Relaxed surfaces of AsAlGeO6 (Pc)

Miller indices refer to the conventional cell with roughly a = 6.4 Å, b = 5.3 Å, c = 14.1 Å, beta = 137.6°. A slab's termination, or an adsorbate's site, needn't be the most stable one. Unless it was free, the lattice is the bulk crystal's, which may come from another functional.

A (110) slab (16 Al, 16 As, 16 Ge and 96 O atoms), relaxed in r2SCAN+rVV10 with the first 60 atoms held:
144
Lattice="8.2702 0 0 0.1655 11.638 0 0 0 26.2995" pbc="T T F"
Al 3.553 6.81 10.898
As 6.298 8.658 10.938
Al 3.403 0.884 10.982
As 6.117 2.823 11.044
Ge 0.669 4.89 10.994
Ge 0.791 10.62 10.958
O 4.308 2.515 11.093
O 7.965 3.108 11.109
O 1.631 6.487 11.088
O 5.382 7.103 11.09
O 7.146 10.257 11.092
O 2.577 10.917 11.074
O 0.073 0.523 11.906
O 1.929 3.768 11.88
O 5.673 4.368 11.863
O 7.594 7.698 11.865
As 1.155 8.009 11.94
O 2.977 8.324 11.883
O 4.794 11.525 11.894
As 0.996 2.084 12.006
Ge 3.78 4.061 12.006
Al 6.604 5.994 11.984
Ge 3.834 9.975 12.031
Al 6.405 0.156 12.081
O 8.128 5.205 12.601
O 3.564 5.836 12.622
O 5.415 9.077 12.602
O 0.854 9.652 12.619
O 2.525 1.286 12.704
O 6.23 1.948 12.67
O 0.369 2.657 13.612
O 4.035 3.292 13.629
O 5.935 6.53 13.645
O 1.388 7.169 13.596
O 3.182 10.449 13.715
O 6.898 11.04 13.751
Al 0.185 4.465 14.216
Ge 5.571 2.544 14.312
As 2.93 6.312 14.256
Ge 5.692 8.275 14.276
Al 0.2 10.176 14.299
O 0.939 0.169 14.411
As 2.748 0.477 14.362
O 4.596 0.762 14.427
O 6.532 4.141 14.406
O 2.013 4.757 14.408
O 3.777 7.911 14.41
O 7.479 8.571 14.392
O 6.831 1.423 15.198
O 2.305 2.022 15.181
O 4.226 5.352 15.183
O 7.879 5.978 15.201
O 1.426 9.179 15.212
O 5.141 9.815 15.224
Ge 0.411 1.715 15.323
Al 3.235 3.648 15.302
As 6.057 5.663 15.258
Ge 0.465 7.63 15.349
As 6.064 11.376 15.324
Al 3.202 9.448 15.398
O 2.718 7.86 6.881
O 8.07 0.121 6.978
O 1.472 3.598 6.994
O 4.382 11.32 6.993
O 5.201 4.063 7.143
O 7.043 7.47 7.054
O 5.817 1.666 7.589
O 2.103 0.985 7.702
O 7.689 4.884 7.653
O 5.065 8.906 7.674
O 0.546 9.416 7.661
Ge 4.039 1.281 7.792
Al 6.703 3.342 7.801
As 1.277 5.038 7.839
O 3.085 5.43 7.774
Ge 4.067 7.317 7.787
Al 6.988 9.062 7.775
As 1.299 11.068 7.813
O 0.861 6.658 8.373
O 2.682 10.065 8.449
O 8 2.272 8.454
O 3.434 2.832 8.539
O 5.287 6.162 8.489
Ge 7.166 6.454 8.515
Al 1.786 8.294 8.471
As 4.555 10.387 8.524
O 6.396 10.688 8.474
Ge 7.064 0.706 8.557
As 4.358 4.448 8.602
Al 1.517 2.503 8.659
O 3.242 7.61 9.339
O 4.102 0.355 9.355
O 5.894 3.634 9.429
O 1.343 4.244 9.406
O 6.967 8.207 9.387
O 0.52 11.456 9.354
O 7.442 5.67 10.224
O 4.775 9.54 10.227
O 6.411 1.176 10.326
O 3.749 5.001 10.259
O 1.059 8.883 10.29
O 1.831 1.751 10.403
O 4.75 2.845 15.971
O 0.181 3.481 15.999
O 2.04 6.72 15.954
O 5.733 7.286 15.988
O 3.004 11.244 16.03
O 7.549 10.553 16.089
O 5.242 0.314 16.859
O 0.66 0.91 16.91
O 2.556 4.219 16.913
O 6.279 4.821 16.864
O 8.018 8.093 16.974
O 3.541 8.634 16.977
Al 5.096 2.074 17.66
As 7.83 3.938 17.687
Ge 2.297 5.934 17.679
Ge 2.161 0.206 17.763
O 3.14 1.837 17.833
O 6.921 2.355 17.801
O 0.407 5.577 17.771
O 4.106 6.206 17.836
Al 5.05 7.831 17.774
As 7.781 9.706 17.848
O 1.417 10.003 17.843
O 5.922 9.471 17.895
Al 8.145 1.207 18.513
As 2.646 3.4 18.45
Ge 5.474 5.177 18.49
Al 8.056 7.16 18.548
As 2.745 8.972 18.478
Ge 5.412 11.124 18.496
O 0.842 2.988 18.565
O 4.507 3.602 18.639
O 1.722 7.432 18.587
O 3.581 10.719 18.568
O 7.354 11.258 18.616
O 6.264 6.822 18.716
O 5.163 1.033 19.234
O 6.958 4.414 19.185
O 1.313 0.581 19.279
O 2.41 4.86 19.316
O 7.95 8.782 19.302
O 3.993 8.374 19.424

A (010) slab (8 Al, 8 As, 8 Ge and 48 O atoms), relaxed in r2SCAN+rVV10:
72
Lattice="6.3669 0 0 2.2065 9.5027 0 0 0 23.3761" pbc="T T F"
O 3.963 0.115 6.088
O 6.623 6.841 6.814
O 3.639 3.956 6.915
O 3.052 7.277 6.894
O 6.606 4.067 7.044
O 1.037 0.623 7.065
As 6.339 8.475 7.2
Al 0.568 2.389 7.543
Ge 3.37 5.578 7.465
Ge 6.549 5.493 8.101
As 3.132 8.7 8.067
Al 3.756 2.709 8.257
O 4.97 8.445 8.343
O 7.648 8.908 8.337
O 5.41 2.05 8.352
O 4.781 5.816 8.472
O 1.956 2.764 8.62
O 2.008 5.297 8.615
O 3.088 7.538 9.52
O 0.864 0.547 9.619
O 3.593 1.147 9.558
O 6.647 6.789 9.554
Ge 5.393 0.91 9.841
O 3.812 3.753 9.782
O 6.49 4.218 9.769
Al 4.891 7.108 9.842
As 1.944 3.969 9.995
Al 8.015 7.156 10.664
Ge 2.274 0.835 10.794
As 5.155 4.004 11.04
O 5.004 8.542 11.028
O 7.499 8.954 11.001
O 5.612 2.257 11.127
O 2.116 5.356 11.104
O 4.672 5.741 11.135
O 1.803 2.634 11.175
O 3.569 0.989 12.242
O 6.715 7.009 12.249
O 2.907 7.386 12.201
O 1.013 0.605 12.273
O 3.901 3.791 12.348
As 6.258 8.756 12.336
O 6.396 4.203 12.375
Ge 3.378 5.587 12.582
Al 6.912 2.404 12.712
As 3.047 8.721 13.381
Al 3.787 2.357 13.534
Ge 6.496 5.661 13.535
O 4.915 8.504 13.594
O 7.593 8.97 13.607
O 5.544 2.038 13.822
O 1.967 5.298 13.757
O 4.696 5.899 13.818
O 1.985 2.787 13.856
O 0.904 0.545 14.761
O 3.059 7.516 14.756
O 3.678 1.065 14.904
O 3.867 3.694 15.033
O 6.545 4.157 15.039
O 6.513 6.801 15.024
Al 4.859 7.46 15.12
Ge 5.446 0.742 15.275
As 2.029 3.949 15.31
Al 1.671 7.141 15.834
Ge 2.267 0.826 15.911
As 5.235 3.724 16.176
O 2.141 5.374 16.311
O 7.71 8.818 16.333
O 1.949 2.526 16.482
O 4.742 8.707 16.461
O 5.52 2.089 16.562
O 5.066 4.867 17.288

A (10-3) slab (12 Al, 12 As, 12 Ge and 72 O atoms), relaxed in r2SCAN+rVV10 with the first 36 atoms held:
108
Lattice="5.2781 0 0 0 12.7986 0 0 0 27.4241" pbc="T T F"
O 2.029 3.136 11.749
O 4.611 3.245 11.738
O 2.004 7.424 11.746
O 4.704 7.567 11.725
O 2.089 11.627 11.687
O 4.715 11.825 11.726
Ge 0.825 12.77 12.448
As 3.351 2.131 12.53
Ge 3.472 6.41 12.543
Al 3.579 10.667 12.52
Al 0.797 4.276 12.571
As 0.849 8.556 12.574
O 2.013 1.122 13.313
O 4.672 5.292 13.32
O 4.756 9.47 13.326
O 2.07 9.671 13.327
O 4.617 1.025 13.353
O 2.038 5.434 13.373
O 3.189 3.095 14.051
O 0.563 3.293 14.089
O 3.249 7.403 14.113
O 0.667 7.512 14.102
O 3.274 11.691 14.11
O 0.574 11.834 14.089
Ge 4.453 4.238 14.812
As 4.429 0.024 14.937
Al 1.699 2.135 14.884
As 1.927 6.397 14.894
Al 4.481 8.543 14.934
Ge 1.806 10.677 14.906
O 0.522 0.938 15.689
O 3.208 1.139 15.691
O 0.661 5.292 15.716
O 3.265 5.389 15.676
O 0.607 9.559 15.684
O 3.24 9.701 15.737
O 4.342 2.868 6.769
O 1.711 3.505 6.827
O 1.847 7.906 6.823
O 4.388 7.159 6.892
O 4.848 11.534 6.935
O 2.111 11.984 6.974
Al 2.916 2.571 7.66
Ge 0.25 3.726 7.656
As 2.945 6.974 7.725
Al 0.359 8.197 7.699
Ge 3.427 10.941 7.872
As 0.738 12.535 7.892
O 2.045 5.687 8.332
O 4.567 9.475 8.398
O 4.755 0.751 8.48
O 1.989 1.235 8.488
O 4.677 5.059 8.555
O 2.045 9.861 8.58
O 0.484 7.516 9.337
O 0.431 3.099 9.41
O 3.12 3.247 9.382
O 3.11 7.553 9.382
O 0.66 11.705 9.469
O 3.259 11.751 9.466
Al 1.714 6.376 10.109
Ge 4.474 8.553 10.098
Al 4.502 0.062 10.218
Ge 1.809 2.119 10.169
As 4.445 4.287 10.165
As 1.953 10.649 10.176
O 0.574 5.164 10.918
O 3.249 5.455 10.903
O 3.302 9.684 10.95
O 0.629 1.002 10.958
O 3.256 1.186 10.992
O 0.681 9.532 10.958
O 2.067 7.336 16.449
O 1.985 3.119 16.498
O 4.677 3.34 16.506
O 4.682 7.576 16.462
O 2.013 11.672 16.476
O 4.603 11.789 16.467
Ge 0.806 8.474 17.192
As 3.334 10.693 17.246
Ge 3.454 2.172 17.276
As 0.873 4.289 17.338
Al 3.575 6.415 17.282
Al 0.766 12.756 17.271
O 2.03 1.042 18
O 4.688 1.033 17.998
O 2.217 5.271 18.036
O 2.025 9.651 17.993
O 4.616 9.679 17.98
O 4.886 5.339 18.066
O 3.245 11.578 18.839
O 0.691 3.377 18.911
O 0.511 7.819 18.908
O 3.214 2.875 19.026
O 3.309 7.251 18.988
O 0.648 11.908 19.013
Ge 4.548 0.145 19.537
As 1.991 1.751 19.583
As 4.567 8.899 19.617
Al 1.839 10.454 19.618
Al 5.056 4.732 19.786
Ge 2.428 5.915 19.8
O 3.164 9.418 20.421
O 3.159 0.725 20.507
O 0.599 1.337 20.471
O 0.439 9.792 20.516
O 3.599 4.984 20.645
O 0.952 5.705 20.616

A (21-3) slab (16 Al, 16 As, 16 Ge and 96 O atoms), relaxed in r2SCAN+rVV10 with the first 60 atoms held:
144
Lattice="11.0918 0 0 4.802 10.6024 0 0 0 24.4824" pbc="T T F"
O 7.849 0.846 10.222
O 7.295 7.903 10.245
O 2.046 4.431 10.253
As 3.349 1.632 10.642
Ge 8.752 5.24 10.591
As 5.853 6.868 10.563
Al 13.981 8.666 10.623
Ge 11.078 10.478 10.624
Al 11.54 3.503 10.673
O 4.54 5.637 10.74
O 10.22 2.119 10.776
O 9.751 9.168 10.78
O 1.589 1.916 10.994
O 6.933 5.42 10.966
O 12.157 8.928 10.985
Ge 0.267 0.57 11.125
As 8.447 2.303 11.126
Al 5.633 4.043 11.063
Ge 2.735 5.945 11.1
As 10.821 7.734 11.188
Al 7.938 9.411 11.16
O 4.022 3.096 11.481
O 9.354 6.735 11.532
O 14.622 10.181 11.51
O 6.771 2.707 11.683
O 11.924 6.316 11.713
O 6.169 9.834 11.666
O 8.892 3.965 12
O 14.202 7.491 12
O 3.587 0.491 12.091
O 6.234 0.249 12.4
O 5.751 7.256 12.391
O 11.558 3.844 12.503
O 8.512 1.421 12.763
O 2.637 5.029 12.768
O 7.936 8.571 12.779
O 5.337 4.611 12.937
O 11.074 1.065 12.961
O 10.627 8.196 12.969
As 9.631 0.03 13.279
Al 6.667 1.829 13.338
Ge 3.765 3.641 13.34
Ge 6.24 9.005 13.307
As 11.929 5.397 13.358
Al 9.028 7.268 13.388
O 2.438 2.331 13.495
O 7.708 5.884 13.492
O 13.121 9.402 13.456
O 4.844 2.091 13.7
O 10.169 5.681 13.709
O 4.421 9.185 13.682
Ge 8.848 4.335 13.84
As 5.936 6.068 13.842
Al 14.213 7.809 13.779
Ge 11.316 9.71 13.815
As 3.508 0.896 13.904
Al 11.716 2.574 13.875
O 7.308 3.343 14.225
O 12.602 6.861 14.197
O 6.842 10.5 14.247
O 4.939 3.384 6.929
O 15.536 10.227 7.027
O 10.272 6.925 7.082
O 1.874 1.026 7.222
O 7.303 4.399 7.315
O 12.485 8.072 7.33
O 4.568 0.664 7.449
O 9.782 4.031 7.36
O 4.011 7.603 7.417
O 7.194 1.784 7.81
Ge 11.373 1.186 7.886
As 8.376 3.215 7.869
Al 5.615 4.691 7.931
O 12.281 5.324 7.878
Ge 13.576 6.777 7.947
O 6.482 8.855 7.889
Al 7.876 10.503 7.94
O 9.52 1.611 7.977
As 10.834 8.267 8.003
Ge 5.215 2.127 8.112
O 3.525 5.138 8.069
O 8.907 8.776 8.08
Al 10.372 5.49 8.234
As 4.617 9.029 8.251
Al 8.219 0.333 8.467
Ge 7.62 7.502 8.498
As 2.255 3.97 8.567
O 11.38 9.883 8.641
O 11.884 2.948 8.691
O 6.093 6.368 8.708
O 8.68 6.083 8.928
O 3.319 2.573 9.009
O 14.056 9.517 8.986
O 5.655 3.615 9.331
O 0.339 0.141 9.368
O 10.923 7.26 9.458
O 8.281 3.444 9.696
O 13.529 7.051 9.707
O 2.965 0.068 9.783
O 10.438 4.774 9.986
O 4.742 8.206 10.002
O 5.153 1.23 10.056
O 4.266 6.486 14.434
O 9.373 10.139 14.44
O 9.953 3.043 14.469
O 6.89 0.679 14.71
O 6.386 7.728 14.708
O 12.165 4.314 14.788
O 9.505 0.494 14.996
O 3.679 4.107 15.063
O 9.011 7.683 15.16
O 11.256 8.793 15.445
O 11.728 1.764 15.518
O 6.002 5.155 15.487
O 13.907 8.407 15.747
O 3.238 1.412 15.826
O 8.536 4.865 15.763
As 7.098 3.744 15.92
Ge 12.341 7.427 15.936
Al 1.628 0.322 15.991
Ge 10.091 2.339 16.223
Al 4.249 5.71 16.276
As 9.402 9.206 16.269
O 5.848 2.563 16.372
O 5.09 9.678 16.426
Al 6.81 0.852 16.479
Ge 3.75 3.06 16.502
O 11.044 6.165 16.468
As 14.421 10.115 16.471
O 8.187 2.46 16.586
As 12.109 4.624 16.558
O 13.38 5.978 16.611
Al 9.089 6.562 16.584
Ge 6.347 7.864 16.606
O 7.51 9.47 16.595
O 5.282 0.024 16.961
O 10.652 3.824 17.1
O 4.855 7.15 17.092
O 12.829 10.233 17.128
O 2.017 3.374 17.158
O 7.479 6.732 17.262
O 10.131 0.976 17.385
O 4.396 4.357 17.47
O 9.724 8.058 17.476

A (011) slab (12 Al, 12 As, 12 Ge and 72 O atoms), relaxed in r2SCAN+rVV10 with the first 46 atoms held:
108
Lattice="6.3669 0 0 2.2065 10.8701 0 0 0 28.4253" pbc="T T F"
Al 4.863 8.379 11.43
O 3.048 8.853 11.378
Al 6.912 2.91 11.574
O 2.142 6.232 11.618
O 4.683 6.555 11.836
O 3.913 4.256 11.944
O 6.423 4.639 12.176
Al 1.648 7.976 12.237
Al 3.76 2.437 12.343
O 5.546 2.072 12.408
O 0.927 0.13 12.63
O 1.945 2.644 12.772
Ge 5.449 0.362 13.046
O 3.636 0.657 12.96
Ge 3.413 5.712 13.008
O 5.016 9.002 13.185
O 7.527 9.401 13.388
O 6.753 7.117 13.465
O 2.914 7.417 13.654
O 2.03 4.841 13.934
Ge 6.552 5.316 13.91
Ge 4.516 10.674 13.858
O 4.739 5.399 14.206
O 3.832 2.882 14.265
As 6.27 8.555 14.449
As 1.998 3.011 14.545
O 6.518 3.381 14.535
O 5.65 0.935 14.81
O 1.811 1.254 14.965
O 3.245 9.77 15.035
O 5.786 10.125 15.194
O 4.936 7.684 15.406
As 3.102 7.99 15.368
As 5.167 2.531 15.511
O 6.649 5.679 15.699
O 7.621 8.177 15.687
Al 4.863 5.816 16.044
O 3.048 6.29 15.993
Al 0.545 0.347 16.188
O 2.142 3.669 16.232
O 4.683 3.992 16.45
O 3.913 1.693 16.558
O 6.423 2.077 16.79
Al 1.648 5.414 16.851
O 7.752 10.379 17.022
Al 5.966 10.744 16.957
O 3.66 6.981 7.336
O 5.343 4.684 7.442
O 6.545 7.445 7.644
Al 3.667 5.209 7.824
Al 6.61 5.768 7.847
O 0.749 2.876 7.983
O 3.553 3.337 8.166
O 1.88 5.235 8.187
Ge 5.384 2.927 8.445
O 2.687 0.814 8.479
Ge 3.405 8.14 8.603
O 5.257 1.206 8.696
O 6.585 9.825 8.757
O 2.925 9.83 8.924
Ge 2.119 2.393 9.045
Ge 6.59 8.172 9.252
O 2.016 7.369 9.488
As 3.971 0.409 9.616
O 4.798 7.909 9.637
O 3.813 5.463 9.678
O 6.462 5.841 9.814
As 1.981 5.56 9.997
O 5.587 3.539 10.192
O 0.985 1.493 10.394
O 1.802 3.847 10.374
O 3.536 1.889 10.57
As 3.071 10.539 10.62
O 4.872 10.277 10.757
As 5.146 5.085 10.899
O 7.657 10.732 11.036
O 6.647 8.217 11.098
O 3.133 8.453 17.306
O 1.933 0.177 17.451
Ge 3.389 3.165 17.544
Ge 7.633 8.597 17.481
O 5.872 9.002 17.678
O 5.032 6.439 17.831
O 7.577 6.844 17.994
O 6.751 4.586 18.093
O 2.946 4.863 18.232
Ge 6.508 2.813 18.439
O 2.03 2.498 18.677
Ge 4.538 8.062 18.669
O 4.7 2.898 18.805
O 3.776 0.393 18.954
O 6.429 0.896 19.13
As 6.327 6.069 19.148
As 1.927 0.236 19.24
O 3.947 9.498 19.647
As 3.027 5.538 19.841
O 3.244 7.192 19.766
O 5.889 7.575 19.851
O 4.96 5.174 20.142
As 5.048 0.396 20.212
O 1.318 5.607 20.312
O 6.639 3.189 20.356
Al 1.913 2.713 20.523
Al 4.884 3.389 20.545
O 2.037 0.996 20.787
O 7.547 9.809 20.8
O 3.13 3.941 20.886
O 4.67 1.722 21.206

A (11-3) slab (12 Al, 12 As, 12 Ge and 72 O atoms), relaxed in r2SCAN+rVV10 with the first 42 atoms held:
108
Lattice="8.2702 0 0 -1.6699 10.9654 0 0 0 24.1745" pbc="T T F"
O 0.348 0.921 10.099
O 4.76 8.234 10.093
O 2.525 4.655 10.172
O 0.073 3.611 10.53
O 2.305 7.213 10.543
O 4.51 10.918 10.481
As 2.688 10.838 10.792
Al 6.405 3.615 10.937
Ge 0.411 7.213 10.881
O 0.857 10.639 11.042
O 4.629 3.333 11.102
O 6.831 6.977 11.094
O 2.412 2.334 11.31
O -1.355 9.686 11.258
O 4.596 6 11.37
Al 5.086 9.389 11.442
Ge 0.625 2.104 11.531
As 2.748 5.821 11.602
O 3.164 9.426 11.816
O 6.98 2.073 11.916
O 0.939 5.736 11.902
O 4.591 1.023 12.249
O 6.732 4.816 12.321
O 0.667 8.364 12.261
Ge 3.668 2.808 12.566
Al -0.134 10.032 12.639
As 5.898 6.384 12.676
O 0.868 0.799 12.849
O 3.017 4.534 12.843
O 5.271 8.082 12.83
O 0.688 3.205 13.106
O 2.861 6.93 13.078
O 5.098 10.545 13.051
Ge 2.202 8.67 13.226
As 6.133 1.263 13.303
Al 0.035 4.951 13.336
O 5.249 2.949 13.621
O 1.391 10.262 13.614
O -0.844 6.683 13.693
O 2.811 1.98 14.003
O 4.975 5.639 14.052
O -1.064 9.24 14.065
O -0.613 8.584 6.75
O 3.126 1.203 6.86
O 5.441 4.837 6.863
O 4.589 8.613 7.076
O -0.148 1.278 7.456
O 2.008 4.939 7.477
As 6.15 8.642 7.511
O 5.71 0.402 7.611
Al 1.543 1.399 7.657
O -0.375 4.138 7.747
Ge 3.731 5.007 7.682
O 1.998 7.782 7.706
Ge 4.025 0.256 8.03
Al 0.347 7.572 8.007
As 6.21 3.912 8.169
O 4.314 3.515 8.441
O 6.595 7.175 8.364
O 0.37 10.811 8.453
O 4.093 6.394 8.685
Ge 7.029 0.759 8.76
O 1.831 2.799 8.774
O 6.292 9.923 8.751
As 0.978 4.382 9.024
Al 3.168 8.036 8.966
O 6.431 2.5 9.217
O 0.388 6.059 9.254
O 2.599 9.79 9.26
O 4.01 1.208 9.616
O 6.171 4.909 9.608
O 0.14 8.522 9.586
Ge 5.556 6.665 9.784
As -0.462 10.232 9.847
Al 3.366 2.922 9.875
As 1.011 1.891 14.271
Ge 5.357 9.233 14.331
Al 3.105 5.63 14.384
O 3.52 8.959 14.544
O 7.475 1.657 14.557
O 1.304 5.361 14.58
O 5.212 0.741 14.821
O 1.225 8.088 14.937
Al 3.438 0.354 14.982
O 7.315 4.434 15.02
As -0.578 7.92 15.272
O 1.558 0.525 15.384
O 3.542 4.159 15.508
O 5.859 7.824 15.476
Ge 5.562 4.164 15.553
O 1.05 2.969 15.685
O 5.429 10.347 15.742
O 3.16 6.776 15.812
Ge 0.348 5.114 16.034
Al 6.534 1.222 16.124
As 2.707 8.579 16.104
O 2.098 10.142 16.392
O 5.811 2.743 16.514
O -0.251 6.692 16.504
Ge -1.255 10.658 16.537
As 2.48 3.361 16.63
Al 4.765 6.948 16.603
O -0.502 9.098 16.691
O 5.453 5.411 16.825
O 1.504 4.644 17.339
O 3.897 8.405 17.339
O 7.88 0.968 17.37
O 3.099 2.09 17.389

A (11-3) slab (12 Al, 12 As, 12 Ge and 72 O atoms), relaxed in r2SCAN+rVV10 with the first 42 atoms held:
108
Lattice="8.2702 0 0 -1.6699 10.9654 0 0 0 24.1518" pbc="T T F"
O 3.164 9.426 10.049
O 6.98 2.073 10.149
O 0.939 5.736 10.135
O 4.591 1.023 10.481
O 0.667 8.364 10.494
O 6.732 4.816 10.554
Ge 3.668 2.808 10.799
As 5.898 6.384 10.909
Al -0.134 10.032 10.872
O 0.868 0.799 11.082
O 3.017 4.534 11.076
O 5.271 8.082 11.063
O 0.688 3.205 11.339
O 2.861 6.93 11.311
O 5.098 10.545 11.283
As 6.133 1.263 11.536
Ge 2.202 8.67 11.459
Al 0.035 4.951 11.569
O 1.391 10.262 11.847
O 5.249 2.949 11.853
O -0.844 6.683 11.926
O 2.811 1.98 12.236
O 4.975 5.639 12.284
O -1.064 9.24 12.298
As 0.989 1.9 12.546
Ge 5.313 9.241 12.635
Al 3.037 5.643 12.691
O 7.429 1.701 12.796
O 3.462 9.004 12.849
O 1.26 5.36 12.856
O 5.216 0.748 13.012
O 7.313 4.361 13.064
O 1.228 8.027 13.124
Al 3.388 0.451 13.197
Ge 5.527 4.132 13.285
As -0.62 7.849 13.356
O 1.465 0.488 13.57
O 3.612 4.101 13.67
O 5.841 7.764 13.656
O 1.222 3.05 14.003
O 5.568 10.392 14.015
O 3.364 6.843 14.075
O 1.988 3.196 6.844
O 4.063 6.654 6.752
O 6.553 10.382 6.822
O 6.548 2.362 7.318
O 0.483 5.886 7.326
O 2.578 9.589 7.441
Ge 7.229 0.849 7.59
Al 3.334 8.034 7.566
O 3.958 1.131 7.699
As 1.165 4.424 7.683
O 6.118 4.949 7.671
O -0.024 8.457 7.683
Ge 5.372 6.467 7.941
Al 3.349 2.738 8.088
As -0.586 10.019 8.117
O 4.939 8.278 8.313
O 0.536 1.034 8.407
O 2.685 4.728 8.502
O 4.51 10.83 8.642
As 2.642 10.765 8.723
O 0.077 3.61 8.767
O 2.257 7.205 8.774
Al 6.367 3.636 8.865
Ge 0.354 7.225 9.065
O 0.803 10.563 9.149
O 4.63 3.29 9.23
O 6.833 6.969 9.316
O 2.375 2.373 9.562
O 4.548 6.045 9.631
O -1.444 9.716 9.577
Al 5.016 9.369 9.744
Ge 0.588 2.129 9.841
As 2.739 5.849 9.897
Ge 0.329 4.82 14.287
Al 6.43 1.05 14.359
As 2.551 8.387 14.356
O 1.93 10.111 14.508
O 5.819 2.788 14.57
O -0.297 6.543 14.569
O 3.358 1.602 14.859
O -0.518 8.941 14.858
O 5.533 5.206 15.003
Ge -1.082 10.679 14.977
As 2.767 3.292 15.23
O 1.902 4.969 15.381
O 7.884 1.194 15.486
Al 4.937 6.961 15.512
O 4.009 8.746 15.494
O -0.538 4.151 15.711
O 1.616 7.874 15.745
O 5.396 0.478 15.786
Ge 3.4 0.151 16.026
As 5.815 3.78 16.023
Al -0.366 7.459 16.192
O 4.111 3.55 16.432
O 0.039 10.878 16.391
Al -0.004 2.621 16.456
O 6.255 7.384 16.526
O 1.742 2.736 16.559
Ge 2.124 6.327 16.621
As 4.109 10.031 16.734
O 3.787 6.411 16.863
O 6.563 2.871 17.266
O 0.582 6.445 17.375
O 2.487 10.14 17.377
O 5.493 10.048 17.536

A (011) slab (12 Al, 12 As, 12 Ge and 72 O atoms), relaxed in r2SCAN+rVV10 with the first 46 atoms held:
108
Lattice="6.3669 0 0 2.2065 10.8701 0 0 0 28.1457" pbc="T T F"
As 4.064 0.248 11.213
As 1.998 5.574 11.309
O 6.518 5.944 11.299
O 5.65 3.498 11.574
O 1.811 3.817 11.729
O 1.038 1.462 11.799
O 3.58 1.818 11.957
As 3.102 10.553 12.131
O 4.936 10.247 12.17
As 5.167 5.093 12.275
O 6.649 8.242 12.463
O 7.621 10.74 12.451
Al 4.863 8.379 12.808
O 3.048 8.853 12.756
Al 6.912 2.91 12.952
O 2.142 6.232 12.996
O 4.683 6.555 13.214
O 3.913 4.256 13.322
O 6.423 4.639 13.554
Al 1.648 7.976 13.615
Al 3.76 2.437 13.721
O 5.546 2.072 13.786
O 0.927 0.13 14.008
O 1.945 2.644 14.15
O 3.636 0.657 14.338
Ge 5.449 0.362 14.424
Ge 3.413 5.712 14.386
O 5.016 9.002 14.563
O 6.753 7.117 14.843
O 7.527 9.401 14.766
O 2.914 7.417 15.032
Ge 4.516 10.674 15.236
O 2.03 4.841 15.312
Ge 6.552 5.316 15.288
O 3.832 2.882 15.643
O 4.739 5.399 15.584
As 6.27 8.555 15.827
As 1.998 3.011 15.923
O 6.518 3.381 15.913
O 5.65 0.935 16.188
O 1.811 1.254 16.343
O 3.245 9.77 16.413
O 5.786 10.125 16.572
As 3.102 7.99 16.746
O 4.936 7.684 16.784
As 5.167 2.531 16.889
O 6.029 6.34 6.833
O 2.619 1.886 7.205
O 1.167 3.996 7.219
As 1.045 2.315 7.708
O 4.909 9.091 7.738
O 5.634 2.328 7.824
As 5.334 7.497 7.823
O 6.737 10.848 7.76
Al 2.825 0.252 8.044
O 0.968 0.454 8.075
Al 6.917 5.305 8.225
O 2.285 8.844 8.468
O 3.921 6.769 8.573
Al 8.094 10.522 8.859
O 6.547 7.18 9.02
O 5.497 4.618 9.053
Al 3.778 5.02 9.253
O 0.994 2.704 9.5
O 1.969 5.244 9.473
O 3.623 3.218 9.639
Ge 5.438 2.833 9.68
Ge 3.253 8.311 9.792
O 2.844 0.708 9.913
O 5.341 1.065 10.154
O 6.723 9.669 10.207
O 2.938 10.025 10.475
Ge 2.335 2.343 10.662
Ge 6.571 7.915 10.698
O 2.033 7.374 10.766
O 4.715 7.995 10.84
O 3.832 5.467 11.033
O 6.667 5.703 17.125
O 7.609 8.188 17.067
O 3.034 6.307 17.364
Al 0.519 0.355 17.507
O 2.164 3.628 17.531
Al 4.866 5.819 17.461
O 4.75 4.005 17.841
O 3.965 1.738 18.018
O 6.439 2.04 18.144
Al 1.7 5.289 18.229
Al 5.967 10.852 18.486
O 1.892 0.12 18.625
O 3.102 8.428 18.625
O 7.77 10.399 18.553
Ge 7.607 8.635 18.888
O 5.835 9.04 18.989
Ge 3.562 3.219 19.183
O 4.952 6.49 19.226
O 7.042 4.47 19.585
O 2.921 4.864 19.556
O 7.528 7.022 19.674
Ge 6.62 2.723 19.829
Ge 4.461 8.354 19.904
O 2.135 2.387 19.974
O 4.938 3.064 20.335
O 3.576 0.352 20.419
As 1.881 0.453 20.351
As 6.082 6.22 20.623
O 0.371 1.145 20.843
O 3.634 9.665 20.825
O 5.273 7.654 21.324
